Relaxed structures: Pmc21 ScAlN2(010) [wurtzite (10-10)] on P-3m1 HfSe2(0001)

4 cells of ScAlN2(010) on 5 of HfSe2(0001), with [100] along [1-100]; the film is strained by −2.1% and −4.9% in the plane and +3.6% along its normal. The learned potential PET-MAD placed the film on the substrate, for up to three pairs of terminations. DFT then relaxed up to 6 Å on each side of the interface, with the rest of the substrate held and the rest of the film rigid, and the same atoms of each slab alone.

The interface (32 Al, 20 Hf, 64 N, 32 Sc and 40 Se atoms), relaxed in r2SCAN+rVV10:
188
Lattice="0 6.5034 0 -9.3869 -3.2517 0 0 0 60.48" pbc="T T F"
Se -7.512 -2.169 6.996
Se -5.635 1.083 6.996
Se -1.88 1.083 6.996
Se -3.757 4.334 6.996
Se -0.003 4.334 6.996
Hf -7.514 -0.006 8.55
Hf -3.759 -0.006 8.55
Hf -5.636 3.245 8.55
Hf -1.881 3.245 8.55
Hf -0.004 6.497 8.55
Se -5.634 -1.082 10.101
Se -7.511 2.17 10.101
Se -3.756 2.17 10.101
Se -0.002 2.17 10.101
Se -1.879 5.422 10.101
Se -7.51 -2.168 13.208
Se -5.632 1.084 13.208
Se -1.877 1.084 13.208
Se -3.755 4.336 13.208
Se 0 4.336 13.208
Hf -7.51 0 14.763
Hf -3.755 0 14.763
Hf 0 0 14.763
Hf -5.632 3.252 14.763
Hf -1.877 3.252 14.763
Se -5.632 -1.084 16.318
Se -7.51 2.168 16.318
Se -3.755 2.168 16.318
Se 0 2.168 16.318
Se -1.877 5.419 16.318
Se -7.51 -2.168 19.398
Se -5.632 1.084 19.398
Se -1.877 1.084 19.398
Se -3.755 4.336 19.398
Se 0 4.336 19.398
Hf -7.51 0 20.953
Hf -3.755 0 20.953
Hf 0 0 20.953
Hf -5.632 3.252 20.953
Hf -1.877 3.252 20.953
Se -5.632 -1.084 22.508
Se -7.51 2.168 22.508
Se -3.755 2.168 22.508
Se 0 2.168 22.508
Se -1.877 5.419 22.508
Se -7.525 -2.215 25.59
Se -9.379 1.068 25.592
Se -5.635 1.089 25.59
Se -1.881 1.068 25.597
Se -3.748 4.285 25.579
Hf -3.77 -0.058 27.111
Hf -7.488 -0.049 27.124
Hf -1.85 3.236 27.138
Hf -5.636 3.256 27.133
Hf -0.029 6.475 27.141
Se -9.367 -1.101 28.728
Se -5.627 -1.089 28.688
Se -3.745 2.142 28.736
Se -1.898 5.399 28.725
Se -7.513 2.145 28.757
Sc -8.274 -2.705 31.264
Sc -8.25 0.561 31.265
Sc -3.554 0.564 31.274
Sc -3.559 3.794 31.27
N -5.638 0.552 31.442
N -0.961 0.552 31.446
N -5.635 3.807 31.439
N -0.94 3.808 31.443
Al -5.971 -1.076 32.327
Al -5.975 2.182 32.323
Al -1.274 2.183 32.33
Al -1.282 5.428 32.333
N -7.906 -1.075 32.416
N -3.213 -1.075 32.424
N -7.908 2.183 32.431
N -3.209 2.184 32.436
N -5.565 -1.085 34.146
N -5.564 2.167 34.144
N -0.864 2.168 34.147
N -0.869 5.418 34.15
Al -8.353 -1.064 34.232
Al -3.665 -1.065 34.234
Al -8.357 2.188 34.239
Al -3.666 2.189 34.242
N -8.072 -2.701 35.292
N -8.072 0.549 35.292
N -3.381 0.549 35.292
Sc -5.863 0.576 35.345
Sc -1.169 0.577 35.346
Sc -5.863 3.828 35.346
N -3.381 3.802 35.293
Sc -1.168 3.827 35.347
Sc -8.226 -1.595 37.261
N -5.704 -1.593 37.316
Sc -8.226 1.656 37.261
N -5.704 1.658 37.316
Sc -3.533 1.656 37.261
N -1.01 1.658 37.316
Sc -3.533 4.908 37.261
N -1.01 4.91 37.316
Al -5.995 0.029 38.309
Al -1.302 0.029 38.309
Al -5.995 3.281 38.309
Al -1.302 3.281 38.309
N -7.889 0.029 38.433
N -3.195 0.029 38.433
N -7.889 3.281 38.433
N -3.195 3.281 38.433
N -5.543 0.032 40.113
N -0.849 0.033 40.113
N -5.543 3.284 40.113
N -0.849 3.284 40.113
Al -8.341 0.03 40.238
Al -3.648 0.03 40.238
Al -8.341 3.282 40.238
Al -3.648 3.282 40.238
N -8.052 -1.591 41.231
N -8.052 1.661 41.231
N -3.358 1.661 41.231
N -3.358 4.913 41.231
Sc -5.879 -1.594 41.285
Sc -5.879 1.658 41.285
Sc -1.185 1.658 41.285
Sc -1.185 4.91 41.285
Sc -8.226 -1.595 43.391
N -5.704 -1.593 43.446
Sc -8.226 1.656 43.391
N -5.704 1.658 43.446
Sc -3.533 1.656 43.391
N -1.01 1.658 43.446
Sc -3.533 4.908 43.391
N -1.01 4.91 43.446
Al -5.995 0.029 44.438
Al -1.302 0.029 44.438
Al -5.995 3.281 44.438
Al -1.302 3.281 44.438
N -7.889 0.029 44.563
N -3.195 0.029 44.563
N -7.889 3.281 44.563
N -3.195 3.281 44.563
N -5.543 0.032 46.242
N -0.849 0.033 46.242
N -5.543 3.284 46.242
N -0.849 3.284 46.242
Al -8.341 0.03 46.367
Al -3.648 0.03 46.367
Al -8.341 3.282 46.367
Al -3.648 3.282 46.367
N -8.052 -1.591 47.361
Sc -5.879 -1.594 47.415
N -8.052 1.661 47.361
Sc -5.879 1.658 47.415
N -3.358 1.661 47.361
Sc -1.185 1.658 47.415
N -3.358 4.913 47.361
Sc -1.185 4.91 47.415
Sc -8.223 -1.595 49.514
Sc -8.223 1.657 49.514
Sc -3.529 1.657 49.514
Sc -3.529 4.908 49.514
N -5.709 -1.594 49.563
N -5.709 1.657 49.563
N -1.016 1.657 49.563
N -1.016 4.909 49.563
Al -6 0.032 50.542
Al -1.306 0.032 50.542
Al -6 3.283 50.542
Al -1.306 3.283 50.542
N -7.894 0.03 50.672
N -3.2 0.03 50.672
N -7.894 3.282 50.672
N -3.2 3.282 50.672
N -5.541 0.028 52.355
N -0.847 0.028 52.355
N -5.541 3.28 52.355
N -0.847 3.28 52.355
Al -8.29 0.029 52.517
Al -3.597 0.029 52.517
Al -8.29 3.281 52.517
Al -3.597 3.281 52.517
N -8.005 -1.598 53.45
N -8.005 1.654 53.45
N -3.312 1.654 53.45
N -3.312 4.906 53.45
Sc -5.869 -1.598 53.473
Sc -5.869 1.654 53.473
Sc -1.176 1.654 53.473
Sc -1.176 4.906 53.473

The strained slab of Pmc21 ScAlN2(010) [wurtzite (10-10)] alone (32 Al, 64 N and 32 Sc atoms), relaxed in r2SCAN+rVV10:
128
Lattice="0 6.5034 0 -9.3869 -3.2517 0 0 0 35.84" pbc="T T F"
Sc -8.252 -2.631 6.853
Sc -8.25 0.621 6.853
N -5.651 0.619 6.881
Sc -3.556 0.621 6.854
N -0.958 0.619 6.881
N -5.651 3.87 6.88
Sc -3.558 3.873 6.852
N -0.957 3.871 6.88
Al -5.96 -1.008 7.808
Al -5.96 2.245 7.808
Al -1.267 2.245 7.808
Al -1.267 5.496 7.808
N -7.895 -1.005 7.965
N -3.202 -1.005 7.965
N -7.895 2.247 7.965
N -3.202 2.248 7.965
N -5.558 -1.019 9.641
N -5.557 2.233 9.641
N -0.864 2.233 9.641
N -0.864 5.484 9.641
Al -8.358 -0.998 9.772
Al -3.664 -0.998 9.772
Al -8.358 2.254 9.772
Al -3.664 2.254 9.772
N -8.068 -2.636 10.805
N -8.068 0.616 10.805
Sc -5.864 0.644 10.847
N -3.375 0.616 10.805
Sc -1.171 0.644 10.847
Sc -5.864 3.895 10.847
N -3.375 3.867 10.805
Sc -1.171 3.896 10.847
Sc -8.224 -1.606 12.791
N -5.702 -1.604 12.845
Sc -8.224 1.646 12.791
N -5.702 1.648 12.845
Sc -3.531 1.646 12.791
N -1.008 1.648 12.845
Sc -3.531 4.898 12.791
N -1.008 4.9 12.845
Al -5.993 0.018 13.838
Al -1.3 0.018 13.838
Al -5.993 3.27 13.838
Al -1.3 3.27 13.838
N -7.886 0.019 13.963
N -3.193 0.019 13.963
N -7.886 3.271 13.963
N -3.193 3.271 13.963
N -5.541 0.022 15.642
N -0.847 0.022 15.642
N -5.541 3.274 15.642
N -0.847 3.274 15.642
Al -8.339 0.02 15.767
Al -3.646 0.02 15.767
Al -8.339 3.271 15.767
Al -3.646 3.271 15.767
N -8.05 -1.601 16.761
Sc -5.876 -1.604 16.815
Sc -5.876 1.648 16.815
Sc -1.183 1.648 16.815
N -8.05 1.651 16.761
N -3.356 1.651 16.761
N -3.356 4.902 16.761
Sc -1.183 4.899 16.815
Sc -8.224 -1.606 18.921
Sc -8.224 1.646 18.921
Sc -3.531 1.646 18.921
Sc -3.531 4.898 18.921
N -5.702 -1.604 18.975
N -5.702 1.648 18.975
N -1.008 1.648 18.975
N -1.008 4.9 18.975
Al -5.993 0.018 19.968
Al -1.3 0.018 19.968
Al -5.993 3.27 19.968
Al -1.3 3.27 19.968
N -7.886 0.019 20.092
N -3.193 0.019 20.092
N -7.886 3.271 20.092
N -3.193 3.271 20.092
N -5.541 0.022 21.772
N -0.847 0.022 21.772
N -5.541 3.274 21.772
N -0.847 3.274 21.772
Al -8.339 0.02 21.897
Al -3.646 0.02 21.897
Al -8.339 3.271 21.897
Al -3.646 3.271 21.897
N -8.05 -1.601 22.89
Sc -5.876 -1.604 22.945
Sc -5.876 1.648 22.945
Sc -1.183 1.648 22.945
N -8.05 1.651 22.89
N -3.356 1.651 22.89
N -3.356 4.902 22.89
Sc -1.183 4.899 22.945
Sc -8.22 -1.606 25.043
Sc -8.22 1.646 25.043
Sc -3.527 1.646 25.043
Sc -3.527 4.898 25.043
N -5.707 -1.605 25.093
N -5.707 1.647 25.093
N -1.014 1.647 25.093
N -1.014 4.899 25.093
Al -5.997 0.021 26.072
Al -1.304 0.021 26.072
Al -5.997 3.273 26.072
Al -1.304 3.273 26.072
N -7.891 0.019 26.202
N -3.198 0.019 26.202
N -7.891 3.271 26.202
N -3.198 3.271 26.202
N -5.539 0.018 27.884
N -0.845 0.018 27.884
N -5.539 3.27 27.884
N -0.845 3.27 27.884
Al -8.288 0.018 28.047
Al -3.595 0.018 28.047
Al -8.288 3.27 28.047
Al -3.595 3.27 28.047
N -8.003 -1.608 28.979
Sc -5.867 -1.608 29.003
N -8.003 1.644 28.979
Sc -5.867 1.644 29.003
N -3.31 1.644 28.979
Sc -1.174 1.644 29.003
N -3.31 4.895 28.979
Sc -1.174 4.895 29.003
